Relaxed structures: P42/mnm MgF2(100) on I41/a NbO2(100)

6 cells of MgF2(100) on 1 of NbO2(100), with [001] along [001]; the film is strained by −0.5% and −1.1% in the plane and +1.0% along its normal. The learned potential PET-MAD placed the film on the substrate, for up to three pairs of terminations. DFT then relaxed up to 6 Å on each side of the interface, with the rest of the substrate held and the rest of the film rigid, and the same atoms of each slab alone.

The interface (96 F, 48 Mg, 64 Nb and 128 O atoms), relaxed in r2SCAN+rVV10:
336
Lattice="5.9858 0 0 0 13.6852 0 0 0 60.48" pbc="T T F"
O 2.247 1.688 7.338
O 5.225 1.68 7.312
O 2.239 8.528 7.338
O 5.245 8.522 7.312
O 3.688 3.659 8.427
O 3.689 6.521 8.382
O 0.803 10.501 8.426
O 0.797 13.363 8.378
Nb 3.747 1.511 8.525
Nb 0.73 1.835 8.47
O 0.775 3.794 8.522
O 0.794 6.401 8.477
Nb 0.737 8.352 8.522
Nb 3.754 8.677 8.472
O 3.709 10.637 8.519
O 3.689 13.244 8.48
Nb 5.046 5.095 8.832
Nb 5.429 11.939 8.824
Nb 2.394 5.099 9.001
Nb 2.096 11.942 9.004
O 2.241 1.684 9.941
O 5.243 1.673 9.927
O 2.243 8.525 9.941
O 5.228 8.515 9.926
O 5.508 5.253 10.618
O 4.971 12.094 10.613
O 2.179 5.16 10.816
O 2.309 12 10.818
O 0.789 0.217 12.003
O 3.704 0.452 12.033
Nb 2.046 1.789 11.977
O 3.749 3.117 11.964
O 0.727 3.298 12.03
Nb 3.945 5.079 12.028
O 3.696 7.058 12.006
O 0.78 7.298 12.037
Nb 2.44 8.63 11.975
O 0.732 9.96 11.962
O 3.75 10.142 12.029
Nb 0.543 11.921 12.028
Nb 5.366 1.757 12.199
Nb 0.636 5.369 12.229
Nb 5.105 8.603 12.2
Nb 3.858 12.209 12.224
O 2.236 5.128 13.463
O 2.253 11.971 13.463
O 5.288 5.133 13.619
O 5.187 11.976 13.619
O 2.295 1.71 13.969
O 2.194 8.552 13.969
O 5.229 1.714 14.125
O 5.246 8.557 14.125
Nb 2.424 5.131 15.373
Nb 2.066 11.974 15.373
Nb 3.587 1.562 15.499
Nb 0.927 1.842 15.504
O 3.792 3.596 15.506
O 0.74 3.753 15.501
O 0.733 6.486 15.498
O 3.807 6.674 15.51
Nb 0.902 8.405 15.499
Nb 3.562 8.685 15.504
O 0.698 10.439 15.506
O 3.749 10.595 15.501
O 3.756 13.328 15.498
O 0.683 13.516 15.51
Nb 5.084 5.126 15.653
Nb 5.391 11.969 15.653
O 5.222 1.717 16.858
O 5.253 8.56 16.858
O 2.31 1.705 17.046
O 2.179 8.548 17.046
O 2.179 5.137 17.384
O 2.31 11.98 17.384
O 5.253 5.126 17.572
O 5.222 11.968 17.572
Nb 5.391 1.716 18.778
Nb 5.084 8.559 18.778
O 0.683 0.169 18.921
O 3.756 0.357 18.932
O 3.749 3.09 18.93
O 0.698 3.247 18.925
Nb 3.562 5.001 18.927
Nb 0.902 5.28 18.932
O 3.807 7.011 18.921
O 0.733 7.2 18.932
O 0.74 9.933 18.93
O 3.792 10.089 18.925
Nb 0.927 11.843 18.927
Nb 3.587 12.123 18.932
Nb 2.066 1.711 19.057
Nb 2.424 8.554 19.057
O 5.246 5.128 20.305
O 5.229 11.971 20.305
O 2.194 5.133 20.462
O 2.295 11.976 20.462
O 5.187 1.71 20.811
O 5.288 8.552 20.811
O 2.253 1.714 20.968
O 2.236 8.557 20.968
Nb 5.059 5.131 22.216
Nb 5.416 11.974 22.216
Nb 3.895 1.562 22.342
Nb 0.569 1.842 22.346
O 3.69 3.596 22.348
O 0.756 3.753 22.344
O 0.763 6.486 22.341
Nb 0.595 8.405 22.342
Nb 3.92 8.685 22.346
O 0.799 10.439 22.348
O 3.733 10.595 22.344
O 3.726 13.328 22.341
O 3.676 6.674 22.353
O 0.814 13.516 22.353
Nb 2.398 5.126 22.496
Nb 2.091 11.969 22.496
O 2.26 1.717 23.701
O 2.229 8.56 23.701
O 5.172 1.705 23.889
O 5.303 8.548 23.889
O 5.303 5.137 24.227
O 5.172 11.98 24.227
O 2.229 5.126 24.415
O 2.26 11.968 24.415
Nb 2.091 1.716 25.62
Nb 2.398 8.559 25.62
O 0.814 0.169 25.763
O 3.726 0.357 25.775
O 3.733 3.09 25.772
O 0.799 3.247 25.768
Nb 3.92 5.001 25.769
Nb 0.595 5.28 25.774
O 3.676 7.011 25.763
O 0.763 7.2 25.775
O 0.756 9.933 25.772
O 3.69 10.089 25.768
Nb 0.569 11.843 25.769
Nb 3.895 12.123 25.774
Nb 5.416 1.711 25.9
Nb 5.059 8.554 25.9
O 2.236 5.128 27.148
O 2.253 11.971 27.148
O 5.288 5.133 27.305
O 5.187 11.976 27.305
O 2.295 1.71 27.654
O 2.194 8.552 27.654
O 5.229 1.714 27.811
O 5.246 8.557 27.811
Nb 0.889 8.38 29.139
Nb 3.586 8.67 29.139
Nb 2.108 11.988 29.062
Nb 3.599 1.578 29.161
Nb 0.938 1.837 29.155
O 0.7 3.736 29.238
Nb 2.39 5.11 29.156
O 0.706 6.493 29.19
O 3.746 6.708 29.196
O 3.778 13.303 29.239
O 0.696 13.517 29.191
O 3.795 3.522 29.251
Nb 5.009 5.12 29.306
O 0.735 10.461 29.27
O 3.746 10.638 29.297
Nb 5.415 11.975 29.311
O 5.242 8.536 30.501
O 5.3 1.634 30.598
O 2.171 8.582 30.649
O 2.284 1.589 30.731
O 1.995 5.197 31.238
O 5.337 5.132 31.293
O 2.179 12.147 31.273
O 5.304 12.19 31.39
Nb 5.465 1.74 32.443
Nb 3.617 5.046 32.357
Nb 5.129 8.633 32.397
O 3.823 10.181 32.362
O 3.785 7.077 32.54
Nb 2.472 8.639 32.522
O 0.777 9.995 32.522
Nb 3.564 12.155 32.542
Nb 2.158 1.772 32.609
O 3.842 3.104 32.579
O 0.796 3.244 32.715
O 0.818 7.308 32.728
Nb 0.619 5.359 32.81
O 3.876 0.429 32.883
Nb 0.595 11.873 32.945
O 0.821 0.276 32.982
O 2.187 5.07 33.899
O 2.253 11.966 33.928
O 5.072 5.187 33.95
O 5.125 11.772 34.129
F 2.342 9.326 34.431
F 5.078 8.94 34.462
F 2.636 1.857 34.803
F 5.706 1.854 34.815
F 0.474 6.921 35.389
F 3.107 6.981 35.439
Mg 4.26 1.183 35.849
Mg 1.8 5.54 35.795
Mg 4.755 5.952 35.793
Mg 4.668 10.277 35.77
Mg 1.258 1.125 35.92
Mg 1.696 8.391 35.881
F 0.203 4.712 36.636
F 2.85 0.174 36.655
F 5.789 0.164 36.677
F 3.275 4.705 36.685
F 0.185 9.282 36.781
F 3.232 9.267 36.821
F 4.508 11.611 37.205
F 1.542 2.495 37.284
F 4.528 2.469 37.296
F 1.478 11.678 37.311
F 4.697 6.999 37.503
F 1.687 7.116 37.489
Mg 0.063 3.469 38.182
Mg 3.077 3.454 38.211
Mg 0.02 12.521 38.189
Mg 2.978 12.497 38.155
Mg 0.143 8.034 38.34
Mg 3.208 8.015 38.342
F 1.584 4.409 39.066
F 4.582 4.388 39.101
F 1.523 13.543 39.088
F 4.499 13.492 39.068
F 1.657 8.942 39.183
F 4.653 8.952 39.195
F 0.082 2.118 39.652
F 3.079 2.118 39.666
F 0.11 6.671 39.736
F 3.101 6.662 39.729
F 0.077 11.225 39.679
F 3.088 11.216 39.663
Mg 1.592 1.168 40.575
Mg 4.585 1.168 40.575
Mg 1.592 5.73 40.575
Mg 4.585 5.73 40.575
Mg 1.592 10.292 40.575
Mg 4.585 10.292 40.575
F 0.095 0.238 41.466
F 3.088 0.238 41.466
F 0.095 4.8 41.466
F 3.088 4.8 41.466
F 0.095 9.362 41.466
F 3.088 9.362 41.466
F 1.591 2.523 41.996
F 4.584 2.523 41.996
F 1.591 7.085 41.996
F 4.584 7.085 41.996
F 1.591 11.646 41.996
F 4.584 11.646 41.996
Mg 0.094 3.449 42.89
Mg 3.087 3.449 42.89
Mg 0.094 8.011 42.89
Mg 3.087 8.011 42.89
Mg 0.094 12.573 42.89
Mg 3.087 12.573 42.89
F 1.591 4.376 43.785
F 4.584 4.376 43.785
F 1.591 8.938 43.785
F 4.584 8.938 43.785
F 1.591 13.5 43.785
F 4.584 13.5 43.785
F 0.095 2.095 44.313
F 3.088 2.095 44.313
F 0.095 6.657 44.313
F 3.088 6.657 44.313
F 0.095 11.219 44.313
F 3.088 11.219 44.313
Mg 1.592 1.168 45.207
Mg 4.585 1.168 45.207
Mg 1.592 5.73 45.207
Mg 4.585 5.73 45.207
Mg 1.592 10.292 45.207
Mg 4.585 10.292 45.207
F 0.095 0.238 46.098
F 3.088 0.238 46.098
F 0.095 4.8 46.098
F 3.088 4.8 46.098
F 0.095 9.362 46.098
F 3.088 9.362 46.098
F 1.591 2.523 46.629
F 4.584 2.523 46.629
F 1.591 7.085 46.629
F 4.584 7.085 46.629
F 1.591 11.646 46.629
F 4.584 11.646 46.629
Mg 0.094 3.449 47.522
Mg 3.087 3.449 47.522
Mg 0.094 8.011 47.522
Mg 3.087 8.011 47.522
Mg 0.094 12.573 47.522
Mg 3.087 12.573 47.522
F 1.591 4.386 48.41
F 4.584 4.386 48.41
F 1.591 8.948 48.41
F 4.584 8.948 48.41
F 1.591 13.509 48.41
F 4.584 13.509 48.41
F 0.095 2.112 48.974
F 3.088 2.112 48.974
F 0.095 6.673 48.974
F 3.088 6.673 48.974
F 0.095 11.235 48.974
F 3.088 11.235 48.974
Mg 1.591 1.164 49.853
Mg 4.584 1.164 49.853
Mg 1.591 5.726 49.853
Mg 4.584 5.726 49.853
Mg 1.591 10.288 49.853
Mg 4.584 10.288 49.853
F 0.095 0.196 50.717
F 3.087 0.196 50.717
F 0.095 4.758 50.717
F 3.087 4.758 50.717
F 0.095 9.319 50.717
F 3.087 9.319 50.717
F 1.592 2.417 51.37
F 4.585 2.417 51.37
F 1.592 6.979 51.37
F 4.585 6.979 51.37
F 1.592 11.541 51.37
F 4.585 11.541 51.37
Mg 0.094 3.5 52.203
Mg 3.087 3.5 52.203
Mg 0.094 8.062 52.203
Mg 3.087 8.062 52.203
Mg 0.094 12.624 52.203
Mg 3.087 12.624 52.203
F 1.591 4.122 53.184
F 4.584 4.122 53.184
F 1.591 8.684 53.184
F 4.584 8.684 53.184
F 1.591 13.246 53.184
F 4.584 13.246 53.184

The strained slab of P42/mnm MgF2(100) alone (96 F and 48 Mg atoms), relaxed in r2SCAN+rVV10:
144
Lattice="5.9858 0 0 0 13.6852 0 0 0 32" pbc="T T F"
F 0.134 1.877 6.883
F 3.127 1.877 6.883
F 0.134 6.438 6.883
F 3.127 6.438 6.883
F 0.134 11 6.883
F 3.127 11 6.883
Mg 1.63 1.238 7.843
Mg 4.623 1.238 7.843
Mg 1.63 5.8 7.843
Mg 4.623 5.8 7.843
Mg 1.63 10.361 7.843
Mg 4.623 10.361 7.843
F 0.134 0.153 8.675
F 3.127 0.153 8.675
F 0.134 4.714 8.675
F 3.127 4.714 8.675
F 0.134 9.276 8.675
F 3.127 9.276 8.675
F 1.63 2.49 9.332
F 4.623 2.49 9.332
F 1.63 7.052 9.332
F 4.623 7.052 9.332
F 1.63 11.614 9.332
F 4.623 11.614 9.332
Mg 0.134 3.461 10.189
Mg 3.127 3.461 10.189
Mg 0.134 8.023 10.189
Mg 3.127 8.023 10.189
Mg 0.134 12.585 10.189
Mg 3.127 12.585 10.189
F 1.63 4.41 11.07
F 4.623 4.41 11.07
F 1.63 8.972 11.07
F 4.623 8.972 11.07
F 1.63 13.533 11.07
F 4.623 13.533 11.07
F 0.134 2.127 11.643
F 3.127 2.127 11.643
F 0.134 6.689 11.643
F 3.127 6.689 11.643
F 0.134 11.251 11.643
F 3.127 11.251 11.643
Mg 1.63 1.187 12.527
Mg 4.623 1.187 12.527
Mg 1.63 5.748 12.527
Mg 4.623 5.748 12.527
Mg 1.63 10.31 12.527
Mg 4.623 10.31 12.527
F 0.134 0.257 13.417
F 3.127 0.257 13.417
F 0.134 4.818 13.417
F 3.127 4.818 13.417
F 0.134 9.38 13.417
F 3.127 9.38 13.417
F 1.63 2.541 13.948
F 4.623 2.541 13.948
F 1.63 7.103 13.948
F 4.623 7.103 13.948
F 1.63 11.665 13.948
F 4.623 11.665 13.948
Mg 0.133 3.467 14.841
Mg 3.126 3.467 14.841
Mg 0.133 8.029 14.841
Mg 3.126 8.029 14.841
Mg 0.133 12.591 14.841
Mg 3.126 12.591 14.841
F 1.63 4.394 15.737
F 4.623 4.394 15.737
F 1.63 8.956 15.737
F 4.623 8.956 15.737
F 1.63 13.518 15.737
F 4.623 13.518 15.737
F 0.134 2.114 16.264
F 3.127 2.114 16.264
F 0.134 6.675 16.264
F 3.127 6.675 16.264
F 0.134 11.237 16.264
F 3.127 11.237 16.264
Mg 1.63 1.187 17.159
Mg 4.623 1.187 17.159
Mg 1.63 5.748 17.159
Mg 4.623 5.748 17.159
Mg 1.63 10.31 17.159
Mg 4.623 10.31 17.159
F 0.134 0.257 18.049
F 3.127 0.257 18.049
F 0.134 4.818 18.049
F 3.127 4.818 18.049
F 0.134 9.38 18.049
F 3.127 9.38 18.049
F 1.63 2.541 18.58
F 4.623 2.541 18.58
F 1.63 7.103 18.58
F 4.623 7.103 18.58
F 1.63 11.665 18.58
F 4.623 11.665 18.58
Mg 0.133 3.467 19.474
Mg 3.126 3.467 19.474
Mg 0.133 8.029 19.474
Mg 3.126 8.029 19.474
Mg 0.133 12.591 19.474
Mg 3.126 12.591 19.474
F 1.63 4.404 20.362
F 4.623 4.404 20.362
F 1.63 8.966 20.362
F 4.623 8.966 20.362
F 1.63 13.527 20.362
F 4.623 13.527 20.362
F 0.134 2.13 20.925
F 3.126 2.13 20.925
F 0.134 6.691 20.925
F 3.126 6.691 20.925
F 0.134 11.253 20.925
F 3.126 11.253 20.925
Mg 1.63 1.182 21.804
Mg 4.623 1.182 21.804
Mg 1.63 5.744 21.804
Mg 4.623 5.744 21.804
Mg 1.63 10.306 21.804
Mg 4.623 10.306 21.804
F 0.133 0.214 22.669
F 3.126 0.214 22.669
F 0.133 4.776 22.669
F 3.126 4.776 22.669
F 0.133 9.338 22.669
F 3.126 9.338 22.669
F 1.63 2.435 23.322
F 4.623 2.435 23.322
F 1.63 6.997 23.322
F 4.623 6.997 23.322
F 1.63 11.559 23.322
F 4.623 11.559 23.322
Mg 0.133 3.519 24.154
Mg 3.126 3.519 24.154
Mg 0.133 8.08 24.154
Mg 3.126 8.08 24.154
Mg 0.133 12.642 24.154
Mg 3.126 12.642 24.154
F 1.63 4.14 25.135
F 4.623 4.14 25.135
F 1.63 8.702 25.135
F 4.623 8.702 25.135
F 1.63 13.264 25.135
F 4.623 13.264 25.135

The interface (96 F, 48 Mg, 64 Nb and 128 O atoms), relaxed in r2SCAN+rVV10:
336
Lattice="5.9858 0 0 0 13.6852 0 0 0 60.48" pbc="T T F"
O 2.233 5.157 7.333
O 5.246 5.159 7.298
O 2.253 11.996 7.334
O 5.226 12.002 7.298
O 0.7 0.311 8.357
O 0.696 3.177 8.388
O 3.791 7.154 8.358
O 3.791 10.02 8.389
O 3.783 0.438 8.455
O 3.759 3.042 8.487
Nb 3.761 5 8.457
Nb 0.733 5.329 8.517
O 0.705 7.281 8.456
O 0.723 9.885 8.49
Nb 0.722 11.843 8.456
Nb 3.751 12.172 8.518
Nb 2.052 1.737 8.795
Nb 2.44 8.581 8.791
Nb 5.388 1.738 8.968
Nb 5.089 8.579 8.973
O 5.229 5.137 9.918
O 2.248 5.172 9.932
O 2.238 12.019 9.932
O 5.244 11.978 9.918
O 2.506 1.6 10.59
O 1.983 8.455 10.588
O 5.174 1.679 10.777
O 5.3 8.516 10.782
Nb 0.946 1.758 12.006
O 3.784 3.545 12.007
O 0.76 3.716 11.964
Nb 2.452 5.073 11.978
O 0.725 6.392 12.015
O 3.836 6.625 12.017
Nb 3.54 8.605 12.004
O 0.708 10.391 12.008
O 3.723 10.561 11.962
Nb 2.036 11.924 11.978
O 3.765 13.233 12.016
O 0.636 13.468 12.017
Nb 3.626 1.474 12.193
Nb 5.11 5.058 12.19
Nb 0.864 8.317 12.191
Nb 5.362 11.897 12.19
O 5.222 1.717 13.419
O 5.253 8.56 13.419
O 2.31 1.705 13.607
O 2.179 8.548 13.607
O 2.179 5.137 13.944
O 2.31 11.98 13.944
O 5.253 5.126 14.132
O 5.222 11.968 14.132
Nb 5.391 1.716 15.338
Nb 5.084 8.559 15.338
O 0.683 0.169 15.481
O 3.756 0.357 15.493
O 3.749 3.09 15.49
O 0.698 3.247 15.485
Nb 3.562 5.001 15.487
Nb 0.902 5.28 15.492
O 3.807 7.011 15.481
O 0.733 7.2 15.493
O 0.74 9.933 15.49
O 3.792 10.089 15.485
Nb 0.927 11.843 15.487
Nb 3.587 12.123 15.492
Nb 2.066 1.711 15.618
Nb 2.424 8.554 15.618
O 5.246 5.128 16.865
O 5.229 11.971 16.865
O 2.194 5.133 17.022
O 2.295 11.976 17.022
O 5.187 1.71 17.371
O 5.288 8.552 17.371
O 2.253 1.714 17.528
O 2.236 8.557 17.528
Nb 5.059 5.131 18.776
Nb 5.416 11.974 18.776
Nb 3.895 1.562 18.902
Nb 0.569 1.842 18.907
O 3.69 3.596 18.909
O 0.756 3.753 18.904
O 0.763 6.486 18.901
O 3.676 6.674 18.913
Nb 0.595 8.405 18.902
Nb 3.92 8.685 18.907
O 0.799 10.439 18.909
O 3.733 10.595 18.904
O 3.726 13.328 18.901
O 0.814 13.516 18.913
Nb 2.398 5.126 19.056
Nb 2.091 11.969 19.056
O 2.26 1.717 20.261
O 2.229 8.56 20.261
O 5.172 1.705 20.449
O 5.303 8.548 20.449
O 5.303 5.137 20.787
O 5.172 11.98 20.787
O 2.229 5.126 20.975
O 2.26 11.968 20.975
Nb 2.091 1.716 22.18
Nb 2.398 8.559 22.18
O 0.814 0.169 22.323
O 3.726 0.357 22.335
O 3.733 3.09 22.332
O 0.799 3.247 22.328
Nb 3.92 5.001 22.33
Nb 0.595 5.28 22.334
O 3.676 7.011 22.323
O 0.763 7.2 22.335
O 0.756 9.933 22.332
O 3.69 10.089 22.328
Nb 0.569 11.843 22.33
Nb 3.895 12.123 22.334
Nb 5.416 1.711 22.46
Nb 5.059 8.554 22.46
O 2.236 5.128 23.708
O 2.253 11.971 23.708
O 5.288 5.133 23.865
O 5.187 11.976 23.865
O 2.295 1.71 24.214
O 2.194 8.552 24.214
O 5.229 1.714 24.371
O 5.246 8.557 24.371
Nb 2.424 5.131 25.619
Nb 2.066 11.974 25.619
Nb 3.587 1.562 25.744
Nb 0.927 1.842 25.749
O 0.74 3.753 25.746
O 0.733 6.486 25.744
Nb 0.902 8.405 25.744
Nb 3.562 8.685 25.749
O 3.749 10.595 25.746
O 3.756 13.328 25.744
O 3.792 3.596 25.751
O 3.807 6.674 25.755
O 0.698 10.439 25.751
O 0.683 13.516 25.755
Nb 5.084 5.126 25.899
Nb 5.391 11.969 25.899
O 5.222 1.717 27.104
O 5.253 8.56 27.104
O 2.31 1.705 27.292
O 2.179 8.548 27.292
O 2.179 5.137 27.63
O 2.31 11.98 27.63
O 5.253 5.126 27.818
O 5.222 11.968 27.818
Nb 5.383 1.726 29.048
Nb 3.581 5.021 29.118
Nb 0.893 5.311 29.131
Nb 5.054 8.57 29.138
Nb 0.907 11.837 29.115
O 0.658 0.171 29.21
O 3.793 0.357 29.22
O 3.755 3.065 29.187
O 0.733 3.233 29.174
O 3.777 6.971 29.183
O 0.724 9.954 29.161
O 3.818 10.154 29.176
Nb 3.573 12.102 29.163
Nb 2.075 1.695 29.257
O 0.745 7.205 29.255
Nb 2.436 8.589 29.321
O 5.246 5.088 30.468
O 2.176 5.008 30.637
O 5.239 11.938 30.59
O 2.22 11.966 30.705
O 2.409 1.684 31.234
O 5.324 1.733 31.22
O 5.463 8.707 31.241
O 2.097 8.764 31.333
Nb 5.125 5.162 32.341
O 3.709 6.706 32.268
Nb 3.857 8.691 32.304
Nb 5.302 11.984 32.434
Nb 2.464 5.152 32.532
O 0.805 6.511 32.464
Nb 0.927 1.861 32.632
O 3.79 3.634 32.642
Nb 2.014 11.994 32.593
Nb 3.952 1.585 32.66
O 0.732 3.807 32.658
O 3.626 10.644 32.734
O 3.659 13.317 32.692
O 0.669 13.492 32.665
Nb 0.831 8.396 32.909
O 0.673 10.554 33.01
O 5.187 8.49 33.832
O 5.414 1.636 33.99
O 2.408 1.766 33.992
O 2.327 8.315 34.073
F 5.189 5.803 34.289
F 2.465 5.557 34.507
F 4.844 12.059 34.755
F 1.828 12.16 34.815
F 1.083 3.59 35.397
F 4.412 3.59 35.45
Mg 2.833 6.997 35.737
Mg 5.763 2.205 35.835
Mg 2.763 2.593 35.821
Mg 5.813 5.047 35.842
Mg 0.25 11.439 35.908
Mg 3.268 11.505 35.898
F 1.358 1.381 36.685
F 4.266 1.353 36.703
F 1.72 10.507 36.681
F 4.672 10.512 36.712
F 4.29 5.94 36.769
F 1.334 5.956 36.757
F 3.017 8.281 37.212
F 0.062 8.339 37.319
F 0.002 12.837 37.261
F 2.997 12.812 37.304
F 2.828 3.668 37.508
F 5.841 3.783 37.481
Mg 1.479 0.116 38.197
Mg 4.455 0.109 38.217
Mg 4.55 9.146 38.177
Mg 1.519 9.179 38.201
Mg 1.395 4.708 38.326
Mg 4.319 4.688 38.323
F 2.95 1.035 39.116
F 5.947 1.054 39.079
F 3.026 10.148 39.078
F 0.022 10.191 39.107
F 2.877 5.627 39.179
F 5.867 5.612 39.174
F 1.434 3.335 39.733
F 4.431 3.325 39.723
F 1.468 7.883 39.687
F 4.443 7.873 39.674
F 1.462 12.454 39.655
F 4.455 12.455 39.665
Mg 2.948 2.388 40.578
Mg 5.941 2.388 40.578
Mg 2.948 6.95 40.578
Mg 5.941 6.95 40.578
Mg 2.948 11.511 40.578
Mg 5.941 11.511 40.578
F 1.451 1.458 41.468
F 4.444 1.458 41.468
F 1.451 6.02 41.468
F 4.444 6.02 41.468
F 1.451 10.581 41.468
F 4.444 10.581 41.468
F 2.948 3.742 41.999
F 5.941 3.742 41.999
F 2.948 8.304 41.999
F 5.941 8.304 41.999
F 2.948 12.866 41.999
F 5.941 12.866 41.999
Mg 1.451 0.107 42.893
Mg 4.444 0.107 42.893
Mg 1.451 4.669 42.893
Mg 4.444 4.669 42.893
Mg 1.451 9.23 42.893
Mg 4.444 9.23 42.893
F 2.948 1.034 43.788
F 5.941 1.034 43.788
F 2.948 5.596 43.788
F 5.941 5.596 43.788
F 2.948 10.157 43.788
F 5.941 10.157 43.788
F 1.451 3.315 44.316
F 4.444 3.315 44.316
F 1.451 7.877 44.316
F 4.444 7.877 44.316
F 1.451 12.438 44.316
F 4.444 12.438 44.316
Mg 2.948 2.388 45.21
Mg 5.941 2.388 45.21
Mg 2.948 6.95 45.21
Mg 5.941 6.95 45.21
Mg 2.948 11.511 45.21
Mg 5.941 11.511 45.21
F 1.451 1.458 46.101
F 4.444 1.458 46.101
F 1.451 6.02 46.101
F 4.444 6.02 46.101
F 1.451 10.581 46.101
F 4.444 10.581 46.101
F 2.948 3.742 46.632
F 5.941 3.742 46.632
F 2.948 8.304 46.632
F 5.941 8.304 46.632
F 2.948 12.866 46.632
F 5.941 12.866 46.632
Mg 1.451 0.107 47.525
Mg 4.444 0.107 47.525
Mg 1.451 4.669 47.525
Mg 4.444 4.669 47.525
Mg 1.451 9.23 47.525
Mg 4.444 9.23 47.525
F 2.948 1.044 48.413
F 5.941 1.044 48.413
F 2.948 5.605 48.413
F 5.941 5.605 48.413
F 2.948 10.167 48.413
F 5.941 10.167 48.413
F 1.451 3.331 48.977
F 4.444 3.331 48.977
F 1.451 7.893 48.977
F 4.444 7.893 48.977
F 1.451 12.455 48.977
F 4.444 12.455 48.977
Mg 2.948 2.384 49.856
Mg 5.941 2.384 49.856
Mg 2.948 6.946 49.856
Mg 5.941 6.946 49.856
Mg 2.948 11.507 49.856
Mg 5.941 11.507 49.856
F 1.451 1.415 50.72
F 4.444 1.415 50.72
F 1.451 5.977 50.72
F 4.444 5.977 50.72
F 1.451 10.539 50.72
F 4.444 10.539 50.72
F 2.948 3.637 51.373
F 5.941 3.637 51.373
F 2.948 8.198 51.373
F 5.941 8.198 51.373
F 2.948 12.76 51.373
F 5.941 12.76 51.373
Mg 1.451 0.158 52.206
Mg 4.444 0.158 52.206
Mg 1.451 4.72 52.206
Mg 4.444 4.72 52.206
Mg 1.451 9.282 52.206
Mg 4.444 9.282 52.206
F 2.947 0.78 53.187
F 5.94 0.78 53.187
F 2.947 5.342 53.187
F 5.94 5.342 53.187
F 2.947 9.903 53.187
F 5.94 9.903 53.187
